Relaxed structures from a DFT study of interstitial H in amorphous Ga2O3

They can include metastable forms and reference structures, such as a clean host or a free molecule. Learned potentials proposed many of the starting structures, and made any amorphous part.

A periodic cell (Ga72HO108, charge +1), relaxed in r2SCAN:
181
Lattice="12.8193 0 0 0 12.8193 0 0 0 12.8193" pbc="T T T"
O 3.844 7.939 0.139
Ga 8.32 9.372 0.119
O 12.091 9.69 0.069
O 10.606 2.344 0.291
Ga 11.498 3.943 0.301
O 2.794 12.566 0.383
O 8.096 3.838 0.534
Ga 6.523 1.773 0.64
O 1.763 9.791 0.581
O 5.791 0.08 0.664
O 8.218 11.149 0.71
Ga 1.747 1.167 0.788
Ga 1.896 4.649 0.846
Ga 4.781 6.469 0.932
O 10.587 12.245 0.889
H 12.634 12.431 0.95
O 0.497 7.344 0.96
Ga 3.2 10.911 1.127
Ga 11.502 6.848 1.346
O 0.066 0.447 1.367
O 6.569 5.58 1.37
O 8.638 8.17 1.392
O 2.016 2.825 1.544
Ga 11.121 1.205 1.642
O 11.015 5.114 1.698
O 3.557 5.435 1.829
Ga 0.261 9.134 1.771
Ga 7.391 7.103 2.047
O 5.673 7.826 2.05
O 4.936 10.709 2.023
Ga 9.137 11.989 2.165
Ga 7.305 4.038 2.278
O 6.595 2.326 2.371
O 12.006 2.816 2.484
Ga 5.63 12.389 2.533
O 1.019 5.04 2.56
O 11.51 8.208 2.553
O 12.424 10.572 2.8
O 4.372 0.984 2.858
O 9.809 0.822 2.955
Ga 0.973 3.148 3.045
O 1.594 8.394 3.046
O 2.525 11.146 2.952
Ga 5.443 9.324 3.092
O 7.39 12.236 3.086
O 8.837 3.993 3.329
Ga 10.758 3.989 3.339
O 1.607 0.729 3.438
Ga 1.423 6.607 3.486
O 9.506 10.755 3.519
Ga 0.699 11.835 3.529
Ga 5.113 2.55 3.58
O 5.795 4.391 3.639
Ga 4.08 5.135 3.596
Ga 10.93 9.54 3.736
O 7.835 6.66 3.791
Ga 3.243 12.796 4.024
O 3.453 3.448 4.131
O 7.021 9.452 4.071
Ga 2.416 9.556 4.193
O 4.197 9.018 4.388
O 2.978 6.299 4.518
Ga 7.888 11.062 4.487
O 4.888 12.017 4.546
O 12.35 0.037 4.643
Ga 8.651 5.243 4.671
O 10.527 5.416 4.668
Ga 9.652 1.296 4.763
O 10.875 2.724 4.878
O 0.978 3.036 4.882
Ga 8.106 8.147 4.86
O 9.928 8.259 4.876
O 0.436 6.807 5.107
O 1.472 10.815 5.128
Ga 0.823 1.19 5.31
O 5.694 2.046 5.288
O 11.592 10.06 5.46
Ga 5.833 0.269 5.698
O 2.514 0.526 5.789
O 8.352 2.121 5.803
Ga 2.588 3.522 5.761
Ga 11.641 6.308 5.834
O 7.386 12.155 5.904
O 9.969 12.649 5.944
Ga 11.61 11.834 5.981
O 7.572 4.919 6.078
O 2.435 8.617 6.227
Ga 4.293 8.686 6.206
Ga 6.571 3.326 6.295
Ga 1.929 6.785 6.311
O 8.587 9.953 6.331
Ga 11.583 3.178 6.499
O 7.28 7.624 6.46
Ga 10.377 9.178 6.572
O 12.342 4.812 6.757
O 0.01 1.866 6.947
O 2.351 5.016 6.869
O 5.503 9.86 6.9
O 5.202 4.505 7.01
Ga 6.306 6.068 7.038
Ga 1.46 10.643 6.953
O 3.217 2.613 7.247
O 10.885 7.417 7.176
O 4.734 7.223 7.251
Ga 8.774 11.768 7.274
O 0.108 11.955 7.279
O 5.001 0.251 7.408
Ga 7.221 9.245 7.443
Ga 3.156 0.73 7.515
Ga 8.816 2.111 7.587
O 3.031 11.291 7.794
O 10.35 3.098 7.908
O 10.451 10.617 7.911
O 7.207 2.87 8.016
Ga 5.346 11.374 7.959
O 0.97 6.851 8.051
Ga 3.631 4.174 8.275
Ga 0.606 5.036 8.32
O 8.912 0.454 8.381
O 0.587 9.813 8.42
O 7.235 11.098 8.368
Ga 0.179 1.256 8.672
O 6.697 5.831 8.88
Ga 10.886 6.82 8.941
Ga 12.024 11.084 8.861
O 1.972 0.805 9.026
Ga 4.247 7.4 9.044
O 2.884 8.618 9.137
O 11.689 0.111 9.247
O 7.54 8.767 9.211
O 1.747 4.016 9.32
Ga 6.632 3.993 9.33
O 11.759 5.221 9.308
Ga 0.926 8.217 9.296
O 3.63 5.743 9.427
Ga 3.112 10.396 9.433
O 4.874 3.395 9.613
O 4.949 10.671 9.636
Ga 10.915 3.586 9.741
Ga 10.039 0.562 9.837
O 9.307 6.668 9.823
O 12.486 2.598 9.899
O 11.842 8.087 9.88
Ga 7.293 7.139 10.087
Ga 6.86 10.311 10.112
O 9.701 2.267 10.345
O 5.374 7.846 10.398
O 2.05 11.243 10.686
Ga 2.342 0.236 10.826
O 7.607 3.891 10.846
O 12.13 10.867 10.78
O 4.176 0.652 10.928
Ga 1.138 3.19 10.959
O 6.725 11.958 11.032
O 9.602 12.168 11.101
Ga 4.462 2.479 11.165
Ga 3.555 5.216 11.172
O 1.244 8.486 11.15
Ga 9.482 6.02 11.547
O 2.972 3.494 11.621
O 10.345 4.388 11.588
Ga 11.27 8.55 11.567
Ga 0.835 10.217 11.745
O 1.328 1.426 11.755
O 7.704 6.457 11.808
O 6.836 9.351 11.829
O 9.736 9.597 11.755
Ga 5.019 8.905 11.907
Ga 5.09 12.156 11.933
Ga 9.019 2.836 12.02
O 5.099 5.606 12.088
Ga 8.102 12.372 12.148
Ga 10.799 11.155 12.169
Ga 6.769 4.749 12.309
O 2.254 5.904 12.289
O 4.251 10.557 12.261
O 5.592 2.968 12.485
O 0.39 4.055 12.502
O 10.778 7.007 12.456
O 8.081 1.292 12.615
Ga 1.971 7.703 12.674

A periodic cell (Ga72HO108, charge +1), relaxed in HSE06:
181
Lattice="12.8193 0 0 0 12.8193 0 0 0 12.8193" pbc="T T T"
O 3.843 7.929 0.125
Ga 8.316 9.393 0.113
O 12.098 9.702 0.064
O 10.583 2.374 0.295
Ga 11.488 3.962 0.291
O 2.79 12.563 0.423
O 8.072 3.833 0.528
Ga 6.526 1.785 0.632
O 1.765 9.79 0.586
O 5.79 0.094 0.662
O 8.222 11.167 0.7
Ga 1.737 1.164 0.773
Ga 1.899 4.64 0.837
Ga 4.781 6.468 0.929
O 10.587 12.249 0.895
O 0.49 7.36 0.952
Ga 3.194 10.91 1.149
H 12.643 12.425 1.069
O 0.037 0.511 1.317
Ga 11.498 6.868 1.335
O 6.572 5.596 1.365
O 8.613 8.182 1.376
O 1.991 2.818 1.547
Ga 11.101 1.221 1.625
O 11.022 5.134 1.689
O 3.562 5.422 1.815
Ga 0.265 9.137 1.773
Ga 7.38 7.118 2.049
O 5.664 7.835 2.047
O 4.939 10.716 2.032
Ga 9.14 11.995 2.162
Ga 7.29 4.046 2.272
O 6.59 2.332 2.361
O 11.977 2.84 2.486
O 1.023 5.048 2.545
O 11.501 8.226 2.541
Ga 5.636 12.396 2.521
O 12.434 10.575 2.798
O 4.384 0.976 2.88
O 9.812 0.826 2.955
Ga 0.933 3.177 3.025
O 2.542 11.095 2.987
O 1.579 8.379 3.062
Ga 5.442 9.329 3.094
O 7.391 12.241 3.076
O 8.827 4.023 3.316
Ga 10.737 4.007 3.334
O 1.607 0.655 3.45
Ga 1.425 6.595 3.494
O 9.499 10.761 3.512
Ga 5.127 2.544 3.591
O 5.795 4.391 3.621
Ga 4.08 5.12 3.576
Ga 0.718 11.776 3.602
Ga 10.921 9.547 3.73
O 7.834 6.681 3.789
Ga 3.254 12.77 4.024
O 3.481 3.443 4.143
O 7.02 9.463 4.072
Ga 2.427 9.51 4.218
O 4.213 8.992 4.393
O 2.978 6.272 4.501
Ga 7.882 11.072 4.472
O 4.897 12.014 4.554
O 12.361 0.012 4.672
Ga 8.64 5.26 4.663
O 10.515 5.42 4.675
Ga 9.662 1.298 4.763
O 10.871 2.734 4.877
O 1 3.015 4.852
Ga 8.098 8.161 4.865
O 9.916 8.276 4.873
O 0.435 6.778 5.111
O 1.474 10.765 5.157
Ga 0.837 1.177 5.292
O 5.718 2.044 5.294
O 11.578 10.068 5.452
Ga 5.836 0.266 5.701
Ga 2.59 3.53 5.75
O 2.516 0.508 5.794
O 8.365 2.121 5.804
Ga 11.642 6.291 5.843
O 7.389 12.152 5.895
O 9.964 12.654 5.946
Ga 11.595 11.83 6.005
O 7.566 4.923 6.066
O 2.459 8.57 6.212
Ga 4.31 8.656 6.207
Ga 6.581 3.326 6.303
Ga 1.92 6.768 6.314
O 8.588 9.952 6.35
Ga 11.587 3.165 6.497
O 7.278 7.629 6.46
Ga 10.376 9.18 6.563
O 12.346 4.798 6.761
O 0.023 1.864 6.932
O 2.362 5.015 6.863
O 5.496 9.848 6.906
O 5.219 4.501 7.029
Ga 6.32 6.065 7.05
Ga 1.46 10.672 6.978
O 3.216 2.625 7.237
O 10.89 7.417 7.17
O 4.757 7.217 7.271
Ga 8.761 11.768 7.269
O 0.102 11.957 7.295
O 4.994 0.238 7.403
Ga 7.215 9.248 7.446
Ga 3.166 0.756 7.502
Ga 8.823 2.103 7.583
O 3.04 11.267 7.809
O 10.361 3.079 7.905
O 10.468 10.623 7.897
O 7.224 2.875 8.016
Ga 5.319 11.359 7.958
O 0.968 6.846 8.057
Ga 3.639 4.178 8.271
Ga 0.597 5.037 8.331
O 8.921 0.45 8.38
O 0.596 9.819 8.429
O 7.216 11.101 8.364
Ga 0.179 1.251 8.654
O 6.715 5.824 8.884
Ga 10.887 6.831 8.938
Ga 12.023 11.082 8.872
O 1.976 0.798 9.002
Ga 4.249 7.394 9.053
O 2.884 8.605 9.145
O 7.525 8.772 9.212
O 11.696 0.114 9.252
O 1.746 4.029 9.323
Ga 6.628 3.987 9.328
O 11.743 5.221 9.295
Ga 0.926 8.218 9.296
O 3.644 5.734 9.435
Ga 3.107 10.38 9.445
O 4.875 3.381 9.606
O 4.941 10.663 9.639
Ga 10.921 3.58 9.732
Ga 10.045 0.566 9.835
O 9.313 6.694 9.821
O 12.498 2.603 9.877
O 11.848 8.084 9.886
Ga 7.289 7.144 10.084
Ga 6.842 10.314 10.107
O 9.716 2.27 10.347
O 5.372 7.847 10.403
O 2.056 11.245 10.693
Ga 2.346 0.237 10.794
O 7.598 3.881 10.844
O 12.132 10.868 10.783
O 4.17 0.652 10.941
Ga 1.139 3.191 10.954
O 6.718 11.952 11.039
O 1.249 8.494 11.15
O 9.611 12.185 11.109
Ga 4.459 2.479 11.162
Ga 3.553 5.217 11.178
Ga 9.486 6.035 11.535
O 2.973 3.498 11.617
O 10.339 4.402 11.58
Ga 11.27 8.569 11.566
O 1.354 1.427 11.735
O 7.707 6.446 11.79
O 6.834 9.355 11.824
O 9.744 9.616 11.766
Ga 0.838 10.219 11.751
Ga 5.019 8.909 11.911
Ga 5.086 12.157 11.944
Ga 9.007 2.847 12.009
O 5.097 5.601 12.089
Ga 8.102 12.381 12.136
Ga 10.805 11.169 12.175
Ga 6.767 4.751 12.3
O 2.249 5.902 12.29
O 4.256 10.558 12.276
O 10.77 7.027 12.449
O 5.587 2.966 12.476
O 0.384 4.046 12.497
O 8.072 1.299 12.595
Ga 1.967 7.703 12.671

A periodic cell (Ga72HO108, charge +1), relaxed in r2SCAN:
181
Lattice="12.8193 0 0 0 12.8193 0 0 0 12.8193" pbc="T T T"
O 12.072 9.662 0.047
O 3.851 7.937 0.109
Ga 8.316 9.374 0.113
O 10.685 2.259 0.244
O 2.733 12.647 0.337
Ga 11.509 3.892 0.369
O 8.087 3.788 0.549
O 1.764 9.768 0.542
Ga 6.528 1.754 0.638
O 5.752 0.081 0.671
O 8.171 11.14 0.708
Ga 1.896 4.688 0.881
Ga 4.779 6.463 0.923
O 0.501 7.335 0.937
O 10.524 12.216 0.867
Ga 3.189 10.925 1.042
Ga 11.506 6.824 1.318
Ga 1.901 1.064 1.421
O 6.566 5.559 1.37
O 8.638 8.161 1.376
O 0.118 0.345 1.458
Ga 11.208 1.085 1.587
O 2.016 2.898 1.623
O 10.957 5.114 1.688
Ga 0.235 9.12 1.741
O 3.545 5.465 1.854
Ga 7.396 7.088 2.028
O 5.682 7.827 2.017
O 4.876 10.709 2.041
Ga 9.108 11.987 2.159
Ga 7.263 4.011 2.295
O 6.531 2.306 2.371
O 11.995 2.875 2.451
O 11.502 8.172 2.535
Ga 5.582 12.387 2.546
O 0.985 5.121 2.578
O 12.402 10.516 2.82
O 2.395 11.189 2.79
O 9.853 0.8 2.935
O 4.301 0.915 2.917
O 1.562 8.427 3.039
Ga 0.495 12.086 3.013
Ga 0.913 3.275 3.084
Ga 5.428 9.308 3.076
O 7.358 12.232 3.076
O 1.734 0.768 3.346
O 8.804 3.974 3.339
Ga 10.718 3.976 3.337
Ga 1.42 6.66 3.524
O 9.49 10.74 3.508
Ga 5.045 2.507 3.59
O 5.769 4.368 3.647
Ga 4.069 5.142 3.625
Ga 10.918 9.512 3.711
O 7.823 6.661 3.781
Ga 2.405 9.678 4.047
O 6.998 9.447 4.068
O 3.434 3.465 4.169
Ga 3.152 12.593 4.198
O 4.144 9.003 4.341
O 12.446 0.029 4.544
O 2.975 6.328 4.54
Ga 7.871 11.058 4.469
O 4.884 11.968 4.596
Ga 9.674 1.271 4.742
Ga 8.628 5.242 4.664
O 10.503 5.402 4.668
Ga 8.1 8.149 4.85
O 10.898 2.703 4.872
O 0.955 3.019 4.901
O 9.924 8.254 4.865
O 0.424 6.827 5.128
O 1.961 11.007 5.188
O 5.69 2.034 5.288
Ga 0.8 1.183 5.37
O 11.651 10.005 5.426
Ga 5.836 0.26 5.713
O 2.522 0.671 5.827
O 8.375 2.103 5.78
Ga 2.572 3.487 5.798
Ga 11.619 6.312 5.82
Ga 11.69 11.793 5.865
O 7.418 12.174 5.882
O 10.043 12.613 5.896
O 7.555 4.919 6.073
Ga 4.252 8.707 6.169
Ga 6.549 3.332 6.281
Ga 1.921 6.803 6.332
O 2.404 8.639 6.315
O 8.598 9.951 6.316
O 7.275 7.632 6.449
Ga 11.567 3.176 6.505
Ga 10.395 9.181 6.557
O 12.32 4.817 6.749
O 2.329 5.018 6.874
O 5.477 9.858 6.89
Ga 1.58 10.606 6.941
O 0.003 1.869 6.987
O 5.189 4.52 6.993
Ga 6.297 6.084 7.028
O 4.717 7.238 7.229
O 10.867 7.413 7.166
Ga 8.813 11.755 7.234
O 0.169 11.905 7.177
O 3.206 2.636 7.319
O 5.011 0.266 7.424
Ga 7.21 9.259 7.426
Ga 3.158 0.744 7.596
Ga 8.812 2.104 7.564
O 10.337 3.103 7.912
O 10.483 10.606 7.895
O 3.086 11.345 7.877
O 7.201 2.865 7.996
Ga 5.303 11.366 7.963
O 0.953 6.87 8.056
O 8.95 0.439 8.34
Ga 3.657 4.217 8.26
Ga 0.577 5.063 8.303
O 7.23 11.093 8.335
O 0.66 9.853 8.445
Ga 0.244 1.306 8.727
Ga 12.071 11.098 8.809
O 6.705 5.828 8.864
Ga 10.867 6.829 8.933
Ga 4.252 7.417 9.03
O 2.002 0.822 9.143
O 11.747 0.121 9.21
O 2.904 8.64 9.192
O 7.55 8.758 9.191
Ga 6.659 3.994 9.325
O 1.705 4.077 9.334
O 11.732 5.225 9.307
Ga 0.927 8.234 9.294
O 3.633 5.755 9.423
Ga 3.125 10.42 9.498
O 4.89 3.426 9.621
O 4.978 10.673 9.67
Ga 10.077 0.551 9.793
Ga 10.887 3.591 9.75
O 9.3 6.653 9.832
O 11.819 8.115 9.846
O 12.466 2.613 9.956
Ga 7.3 7.133 10.082
Ga 6.898 10.312 10.085
O 9.698 2.241 10.335
O 5.389 7.823 10.39
O 7.627 3.881 10.843
O 12.148 10.891 10.763
O 2.054 11.245 10.752
O 4.19 0.642 10.96
Ga 1.113 3.323 10.958
O 6.803 11.968 11.008
Ga 2.376 0.206 11.065
Ga 4.481 2.471 11.144
O 1.21 8.461 11.143
O 9.666 12.173 11.079
Ga 3.568 5.185 11.159
Ga 11.237 8.537 11.54
O 2.951 3.441 11.585
O 10.341 4.352 11.616
Ga 9.476 5.984 11.552
O 9.726 9.611 11.744
Ga 0.806 10.197 11.739
H 0.258 1.139 11.802
O 1.171 1.456 11.762
O 7.699 6.435 11.81
O 6.84 9.355 11.808
Ga 5.03 8.901 11.882
Ga 5.186 12.142 11.902
Ga 9.046 2.803 12.033
O 5.095 5.571 12.094
Ga 8.185 12.36 12.14
O 4.276 10.579 12.248
Ga 10.843 11.146 12.175
Ga 6.776 4.72 12.312
O 2.278 5.886 12.284
O 10.774 6.992 12.432
O 5.603 2.951 12.471
O 0.385 4.105 12.533
O 8.093 1.27 12.628
Ga 1.975 7.696 12.652

A periodic cell (Ga72HO108, charge +1), relaxed in HSE06:
181
Lattice="12.8193 0 0 0 12.8193 0 0 0 12.8193" pbc="T T T"
O 12.074 9.666 0.04
O 3.851 7.927 0.095
Ga 8.309 9.391 0.104
O 10.678 2.275 0.258
Ga 11.504 3.904 0.362
O 2.722 12.652 0.356
O 8.071 3.785 0.543
O 1.762 9.769 0.544
Ga 6.532 1.762 0.632
O 5.751 0.091 0.667
O 8.184 11.158 0.693
Ga 1.898 4.681 0.884
Ga 4.777 6.458 0.92
O 0.495 7.346 0.933
O 10.534 12.223 0.861
Ga 3.181 10.931 1.046
Ga 11.503 6.836 1.311
O 6.57 5.573 1.365
O 8.604 8.175 1.362
O 0.118 0.366 1.496
Ga 1.908 1.059 1.457
Ga 11.206 1.092 1.585
O 2 2.894 1.637
O 10.973 5.125 1.684
Ga 0.232 9.122 1.741
O 3.551 5.452 1.844
Ga 7.38 7.101 2.034
O 5.664 7.827 2.027
O 4.866 10.715 2.054
Ga 9.115 11.992 2.15
Ga 7.255 4.019 2.288
O 6.529 2.315 2.361
O 11.98 2.892 2.464
O 11.488 8.185 2.52
Ga 5.582 12.393 2.536
O 0.994 5.129 2.576
O 12.403 10.516 2.819
O 2.39 11.177 2.8
O 9.861 0.795 2.937
O 4.313 0.914 2.933
Ga 0.494 12.08 3.025
Ga 0.888 3.295 3.08
O 1.545 8.421 3.053
Ga 5.417 9.311 3.082
O 7.356 12.233 3.058
O 8.8 4.003 3.326
Ga 10.706 3.988 3.338
O 1.749 0.744 3.368
Ga 1.428 6.657 3.537
O 9.481 10.743 3.496
Ga 5.06 2.505 3.6
O 5.769 4.369 3.631
Ga 4.07 5.133 3.612
Ga 10.909 9.517 3.705
O 7.824 6.68 3.781
Ga 2.404 9.671 4.045
O 6.99 9.457 4.07
O 3.459 3.465 4.185
Ga 3.16 12.575 4.215
O 4.139 8.999 4.347
Ga 7.863 11.067 4.449
O 2.982 6.315 4.53
O 12.461 0.021 4.558
O 4.89 11.972 4.606
Ga 9.689 1.267 4.744
Ga 8.623 5.26 4.657
O 10.498 5.405 4.676
O 10.896 2.71 4.875
O 0.973 3.015 4.89
Ga 8.091 8.164 4.854
O 9.909 8.27 4.862
O 0.426 6.804 5.137
O 1.974 10.986 5.2
O 5.714 2.034 5.294
Ga 0.82 1.182 5.359
O 11.637 10.009 5.418
Ga 5.842 0.259 5.72
O 2.526 0.655 5.839
O 8.391 2.097 5.777
Ga 2.575 3.509 5.793
Ga 11.624 6.293 5.833
Ga 11.693 11.789 5.872
O 7.424 12.172 5.869
O 10.049 12.61 5.894
O 7.551 4.924 6.06
Ga 4.251 8.692 6.172
Ga 6.557 3.337 6.287
Ga 1.91 6.799 6.346
O 2.412 8.614 6.33
O 8.597 9.95 6.332
O 7.272 7.638 6.449
Ga 11.574 3.162 6.507
Ga 10.392 9.182 6.549
O 12.326 4.801 6.758
O 2.344 5.028 6.874
O 5.468 9.85 6.892
O 0.011 1.858 6.976
O 5.204 4.52 7.005
Ga 6.308 6.086 7.035
Ga 1.587 10.61 6.952
O 4.734 7.239 7.243
O 10.869 7.411 7.16
Ga 8.807 11.75 7.225
O 0.166 11.887 7.183
O 3.2 2.653 7.313
O 5.002 0.255 7.421
Ga 7.201 9.264 7.427
Ga 3.168 0.772 7.592
Ga 8.818 2.095 7.556
O 10.345 3.082 7.91
O 10.493 10.6 7.888
O 3.096 11.315 7.887
O 7.22 2.872 7.991
Ga 5.271 11.351 7.962
O 0.943 6.865 8.067
O 8.96 0.432 8.333
Ga 3.672 4.224 8.255
Ga 0.561 5.066 8.322
O 7.209 11.095 8.329
O 0.673 9.854 8.457
Ga 0.247 1.296 8.716
Ga 12.072 11.091 8.81
O 6.721 5.822 8.863
Ga 10.864 6.839 8.93
Ga 4.254 7.41 9.037
O 2.007 0.811 9.125
O 11.754 0.117 9.209
O 2.903 8.623 9.213
O 7.534 8.762 9.19
Ga 6.662 3.988 9.322
O 1.7 4.102 9.349
O 11.709 5.224 9.298
Ga 0.926 8.232 9.299
O 3.654 5.744 9.431
Ga 3.116 10.403 9.507
O 4.898 3.409 9.608
Ga 10.891 3.582 9.743
O 4.968 10.663 9.674
Ga 10.083 0.548 9.785
O 9.303 6.673 9.832
O 12.478 2.617 9.932
O 11.821 8.109 9.854
Ga 7.298 7.136 10.076
Ga 6.879 10.315 10.077
O 9.717 2.236 10.342
O 5.39 7.822 10.393
O 7.626 3.873 10.839
O 12.15 10.893 10.765
O 2.06 11.242 10.762
O 4.182 0.643 10.973
Ga 1.115 3.321 10.956
O 6.794 11.964 11.009
Ga 2.377 0.202 11.056
Ga 4.482 2.47 11.137
O 1.209 8.461 11.146
O 9.668 12.181 11.076
Ga 3.562 5.182 11.166
Ga 9.476 5.989 11.542
Ga 11.233 8.543 11.541
O 2.955 3.439 11.576
O 10.338 4.357 11.613
O 1.169 1.449 11.729
Ga 0.803 10.192 11.741
H 0.258 1.139 11.768
O 7.699 6.422 11.791
O 6.833 9.363 11.803
O 9.73 9.619 11.751
Ga 5.027 8.904 11.88
Ga 5.184 12.143 11.908
Ga 9.042 2.808 12.029
O 5.091 5.561 12.098
Ga 8.183 12.369 12.123
Ga 10.841 11.15 12.171
Ga 6.775 4.719 12.302
O 2.275 5.881 12.291
O 4.281 10.581 12.262
O 10.763 7.001 12.429
O 5.605 2.945 12.457
O 0.386 4.091 12.534
O 8.089 1.275 12.614
Ga 1.971 7.693 12.652

A periodic cell (Ga72HO108, charge +1), relaxed in r2SCAN:
181
Lattice="12.8193 0 0 0 12.8193 0 0 0 12.8193" pbc="T T T"
O 3.863 7.901 0.136
O 2.68 12.577 0.222
O 10.618 2.345 0.305
Ga 11.503 3.946 0.306
Ga 8.236 9.451 0.349
O 8.129 3.861 0.56
O 5.701 0.082 0.7
Ga 1.585 1.176 0.7
Ga 6.475 1.758 0.671
O 1.809 9.818 0.747
O 8.078 11.252 0.837
Ga 1.89 4.579 0.851
Ga 4.778 6.423 0.931
O 0.491 7.506 0.865
O 10.47 12.339 1.101
Ga 11.503 6.916 1.222
Ga 3.155 11.063 1.211
O 0.06 0.415 1.437
O 6.564 5.575 1.379
O 2.026 2.802 1.475
O 11.037 5.185 1.639
O 8.539 8.194 1.567
Ga 11.167 1.234 1.694
O 3.561 5.4 1.836
Ga 0.416 9.094 1.962
O 5.582 7.787 2.112
O 4.822 10.731 2.079
Ga 7.306 7.083 2.156
Ga 7.328 4.02 2.29
Ga 9.001 12.146 2.287
O 6.607 2.309 2.394
O 12.024 2.863 2.509
O 11.531 8.229 2.478
O 1.032 4.99 2.554
Ga 5.544 12.407 2.605
O 12.385 10.58 2.655
O 4.315 1.013 2.879
O 2.33 11.509 2.883
O 9.724 0.976 2.983
Ga 0.513 12.176 2.962
Ga 1.07 2.972 3.094
Ga 5.322 9.304 3.11
O 1.645 8.309 3.152
O 7.289 12.295 3.211
O 8.863 4.031 3.343
Ga 10.801 4.037 3.338
O 1.564 1.089 3.494
Ga 1.459 6.477 3.533
O 9.425 10.79 3.511
Ga 5.109 2.546 3.595
O 5.801 4.369 3.642
Ga 4.094 5.098 3.597
Ga 10.845 9.557 3.58
O 7.719 6.626 3.893
Ga 3.116 0.03 4.044
O 6.922 9.44 4.043
O 3.428 3.422 4.141
O 12.366 0.021 4.477
O 3.023 6.251 4.547
O 4.154 9.052 4.47
Ga 2.293 9.331 4.521
Ga 7.812 11.016 4.526
O 4.798 12.052 4.558
Ga 8.676 5.26 4.705
O 10.554 5.454 4.664
O 9.863 8.228 4.739
Ga 9.613 1.388 4.778
O 10.856 2.778 4.919
Ga 8.03 8.169 4.879
O 0.919 3.102 4.986
O 0.49 6.753 5.135
O 1.548 10.777 5.216
Ga 0.743 1.198 5.316
O 5.712 2.059 5.297
O 11.593 9.998 5.275
Ga 5.793 0.281 5.676
Ga 11.577 11.777 5.744
O 2.431 0.525 5.814
Ga 2.58 3.448 5.789
O 9.949 12.658 5.808
O 8.333 2.104 5.912
Ga 11.691 6.278 5.851
O 7.322 12.129 5.959
O 7.636 4.88 6.134
O 8.479 9.867 6.177
Ga 6.648 3.27 6.346
Ga 1.985 6.674 6.346
O 2.488 8.471 6.268
Ga 4.35 8.654 6.267
Ga 10.341 9.128 6.36
Ga 11.597 3.182 6.535
O 7.317 7.593 6.529
O 12.37 4.808 6.8
O 2.423 4.948 6.902
O 12.725 1.769 6.978
O 5.529 9.844 6.995
Ga 1.42 10.784 7.001
O 5.283 4.462 7.085
Ga 6.366 6.03 7.078
O 10.933 7.449 7.145
Ga 8.809 11.826 7.188
O 12.767 11.95 7.186
O 3.265 2.569 7.271
O 4.794 7.18 7.282
O 5.021 0.26 7.411
Ga 3.151 0.683 7.529
Ga 7.261 9.229 7.478
O 10.36 10.663 7.54
Ga 8.853 2.099 7.695
O 2.997 11.388 7.807
O 10.336 3.154 7.933
Ga 5.517 11.435 7.962
O 7.22 2.803 8.104
O 1.043 6.823 8.062
Ga 3.68 4.152 8.276
O 9.138 0.413 8.394
Ga 0.621 5.028 8.37
O 0.561 9.845 8.44
O 7.351 11.105 8.394
Ga 0.158 1.127 8.694
Ga 11.859 10.963 8.65
O 6.768 5.833 8.927
Ga 11.019 6.834 8.931
O 1.967 0.806 9.035
O 2.966 8.678 8.994
Ga 4.286 7.395 9.065
O 1.759 4.004 9.344
O 11.771 5.181 9.313
Ga 1.049 8.232 9.286
O 7.636 8.812 9.269
Ga 6.652 3.989 9.365
O 3.637 5.752 9.445
Ga 3.195 10.44 9.383
H 9.912 9.881 9.494
O 11.853 12.668 9.51
O 5.01 10.751 9.627
O 4.889 3.428 9.663
O 12.461 2.535 9.839
Ga 10.914 3.564 9.752
O 9.428 6.834 9.829
Ga 10.171 0.492 9.938
O 10.769 10.011 9.916
O 12.154 7.822 9.997
Ga 7.346 7.16 10.109
Ga 6.867 10.31 10.165
O 9.738 2.203 10.377
O 5.421 7.919 10.389
O 2.041 11.284 10.579
Ga 2.364 0.267 10.852
O 4.208 0.65 10.91
Ga 1.113 3.174 10.925
O 7.637 3.862 10.873
O 1.578 8.576 11.133
O 6.764 11.963 11.063
Ga 4.484 2.468 11.192
Ga 3.584 5.154 11.17
Ga 11.21 8.76 11.33
O 9.687 12.185 11.274
Ga 9.576 6.081 11.519
O 2.97 3.446 11.616
O 10.349 4.401 11.572
O 1.236 1.424 11.685
O 7.777 6.449 11.793
Ga 5.024 8.912 11.947
O 6.854 9.363 11.908
Ga 1.255 10.249 11.859
Ga 5.099 12.149 11.932
Ga 9.025 2.833 12.045
O 12.268 10.272 12.049
O 5.132 5.605 12.065
O 4.218 10.563 12.249
Ga 8.11 12.392 12.212
Ga 6.821 4.767 12.322
O 2.272 5.835 12.299
O 9.851 9.654 12.338
O 10.82 7.172 12.351
O 5.596 2.983 12.514
O 0.375 4.047 12.463
Ga 10.768 11.26 12.51
O 8.04 1.313 12.639
Ga 2.017 7.614 12.637
